Relaxed surfaces of NbC (Fm-3m)

Miller indices refer to the conventional cell with roughly a = 4.5 Å. A slab's termination, or an adsorbate's site, needn't be the most stable one. Unless it was free, the lattice is the bulk crystal's, which may come from another functional.

A (100) slab (7 C and 7 Nb atoms), relaxed in r2SCAN:
14
Lattice="3.1691 0 0 0 3.1691 0 0 0 28.2252" pbc="T T F"
C 1.585 1.585 7.367
Nb 0 0 7.544
C 0 0 9.6
Nb 1.585 1.585 9.703
Nb 0 0 11.849
C 1.585 1.585 11.903
C 0 0 14.113
Nb 1.585 1.585 14.113
C 1.585 1.585 16.322
Nb 0 0 16.376
Nb 1.585 1.585 18.522
C 0 0 18.625
Nb 0 0 20.681
C 1.585 1.585 20.859
